Relaxed crystal structures

Cs2AgTaSe4 (Fddd), relaxed in r2SCAN:
{"group": "Fddd", "origin": 2, "cell": {"a": 6.156, "b": 14.723, "c": 25.611}, "sites": [["Cs", "16g", 0.125, 0.125, 0.445], ["Ag", "8a", 0.125, 0.125, 0.125], ["Ta", "8b", 0.125, 0.125, 0.625], ["Se", "32h", 0.0934, 0.2781, 0.9302]]}

LiCu2TaSe4 (P-42m), relaxed in r2SCAN:
{"group": "P-42m", "cell": {"a": 5.656, "c": 6.262}, "sites": [["Li", "1a", 0, 0, 0], ["Cu", "2f", 0.5, 0, 0.5], ["Ta", "1c", 0, 0, 0.5], ["Se", "4n", 0.2472, 0.2472, 0.2746]]}

Na2CuTaSe4 (P-42m), relaxed in r2SCAN:
{"group": "P-42m", "cell": {"a": 7.127, "c": 5.69}, "sites": [["Na", "2e", 0.5, 0, 0], ["Cu", "1b", 0.5, 0.5, 0.5], ["Ta", "1d", 0.5, 0.5, 0], ["Se", "4n", 0.3047, 0.3047, 0.2476]]}

Na2CuTaSe4 (Fddd), relaxed in r2SCAN:
{"group": "Fddd", "origin": 2, "cell": {"a": 5.661, "b": 12.998, "c": 23.235}, "sites": [["Na", "16g", 0.125, 0.125, 0.4381], ["Cu", "8a", 0.125, 0.125, 0.125], ["Ta", "8b", 0.125, 0.125, 0.625], ["Se", "32h", 0.1179, 0.266, 0.9339]]}

Na2CuTaSe4 (C2/c), relaxed in r2SCAN:
{"group": "C2/c", "cell": {"a": 12.898, "b": 5.682, "c": 13.007, "beta": 115.07}, "sites": [["Na", "8f", 0.318, 0.9378, 0.8706], ["Cu", "4e", 0, 0.7784, 0.25], ["Ta", "4e", 0, 0.2768, 0.25], ["Se", "8f", 0.0972, 0.0362, 0.166], ["Se", "8f", 0.1377, 0.5248, 0.3929]]}

Cu3TaSe3S (R3m), relaxed in r2SCAN:
{"group": "R3m", "cell": {"a": 7.89, "c": 9.894}, "sites": [["Cu", "9b", 0.1637, 0.8363, 0], ["Ta", "3a", 0, 0, 0.1703], ["Se", "9b", 0.1689, 0.8311, 0.25], ["S", "3a", 0, 0, 0.9368]]}
